Relaxed surfaces of CoSb (P63/mmc)

Miller indices refer to the conventional cell with roughly a = 3.9 Å, c = 5.2 Å. A slab's termination, or an adsorbate's site, needn't be the most stable one. Unless it was free, the lattice is the bulk crystal's, which may come from another functional.

A (10-10) slab (8 Co and 8 Sb atoms), relaxed in RPBE:
16
Lattice="3.9116 0 0 0 5.232 0 0 0 26.6979" pbc="T T F"
Sb 1.956 3.924 7.221
Co 0 2.659 8.392
Co 0 5.189 8.392
Sb 1.956 1.308 9.316
Sb 0 3.924 10.579
Co 1.956 0.022 11.658
Co 1.956 2.594 11.658
Sb 0 1.308 12.801
Sb 1.956 3.924 13.897
Co 0 2.638 15.039
Co 0 5.21 15.039
Sb 1.956 1.308 16.119
Sb 0 3.924 17.382
Co 1.956 0.043 18.306
Co 1.956 2.573 18.306
Sb 0 1.308 19.477

A (10-10) slab with H added as an adsorbate (16 Co, 1 H and 16 Sb atoms), relaxed in RPBE with the first 16 atoms held:
33
Lattice="3.9116 5.232 0 -3.9116 5.232 0 0 0 26.6979" pbc="T T F"
Sb -1.956 3.924 5.971
Sb 1.956 3.924 5.971
Co 0 2.659 7.142
Co 0 5.189 7.142
Co 0 7.891 7.142
Co 0 10.421 7.142
Sb -1.956 6.54 8.066
Sb 1.956 6.54 8.066
Sb 0 3.924 9.329
Sb 0 9.156 9.329
Co -1.956 5.254 10.408
Co 1.956 5.254 10.408
Co -1.956 7.826 10.408
Co 1.956 7.826 10.408
Sb 0 1.308 11.551
Sb 0 6.54 11.551
Sb -1.956 3.924 12.649
Sb 1.956 3.924 12.647
Co 0.007 2.634 13.789
Co 0.007 5.214 13.789
Co -0.007 7.866 13.79
Co -0.007 10.446 13.79
Sb -1.956 6.51 14.889
Sb 1.956 6.57 14.89
Sb 0.03 3.924 16.1
Sb -0.03 9.156 16.102
Co 1.955 5.309 17.065
Co -1.957 7.771 17.065
Co -1.956 2.629 17.161
Co -1.956 5.219 17.161
H -1.949 3.924 18.174
Sb 0 1.308 18.25
Sb 0 6.54 18.25

A (10-10) slab with S added as an adsorbate (16 Co, 1 S and 16 Sb atoms), relaxed in RPBE with the first 16 atoms held:
33
Lattice="3.9116 5.232 0 -3.9116 5.232 0 0 0 26.6979" pbc="T T F"
Sb -1.956 3.924 5.971
Sb 1.956 3.924 5.971
Co 0 2.659 7.142
Co 0 5.189 7.142
Co 0 7.891 7.142
Co 0 10.421 7.142
Sb -1.956 6.54 8.066
Sb 1.956 6.54 8.066
Sb 0 3.924 9.329
Sb 0 9.156 9.329
Co -1.956 5.254 10.408
Co 1.956 5.254 10.408
Co -1.956 7.826 10.408
Co 1.956 7.826 10.408
Sb 0 1.308 11.551
Sb 0 6.54 11.551
Sb -1.955 3.924 12.644
Sb 1.956 3.924 12.651
Co -0.008 2.631 13.79
Co -0.008 5.217 13.79
Co 0.009 7.863 13.79
Co 0.009 10.449 13.79
Sb -1.955 6.548 14.907
Sb 1.956 6.532 14.907
Sb -0.065 3.924 16.09
Sb 0.065 9.156 16.091
Co 1.956 2.654 17.147
Co 1.956 5.194 17.147
Co -1.955 5.324 17.142
Co 1.956 7.756 17.142
Sb 0 1.307 18.347
Sb 0 6.541 18.347
S 1.956 3.923 18.867

A (10-10) slab (16 Co and 16 Sb atoms), relaxed in RPBE with the first 16 atoms held:
32
Lattice="3.9116 5.232 0 -3.9116 5.232 0 0 0 26.6979" pbc="T T F"
Sb -1.956 3.924 5.971
Sb 1.956 3.924 5.971
Co 0 2.659 7.142
Co 0 5.189 7.142
Co 0 7.891 7.142
Co 0 10.421 7.142
Sb -1.956 6.54 8.066
Sb 1.956 6.54 8.066
Sb 0 3.924 9.329
Sb 0 9.156 9.329
Co -1.956 5.254 10.408
Co 1.956 5.254 10.408
Co -1.956 7.826 10.408
Co 1.956 7.826 10.408
Sb 0 1.308 11.551
Sb 0 6.54 11.551
Sb -1.955 3.924 12.645
Sb 1.956 3.924 12.645
Co 0 2.639 13.792
Co 0 5.209 13.792
Co 0.001 7.871 13.792
Co 0.001 10.441 13.792
Sb -1.955 6.54 14.874
Sb 1.956 6.54 14.874
Sb 0 3.924 16.134
Sb 0.001 9.156 16.134
Co -1.955 5.274 17.061
Co 1.956 5.273 17.06
Co -1.956 7.807 17.06
Co 1.956 7.806 17.061
Sb 0 1.307 18.228
Sb 0 6.541 18.228
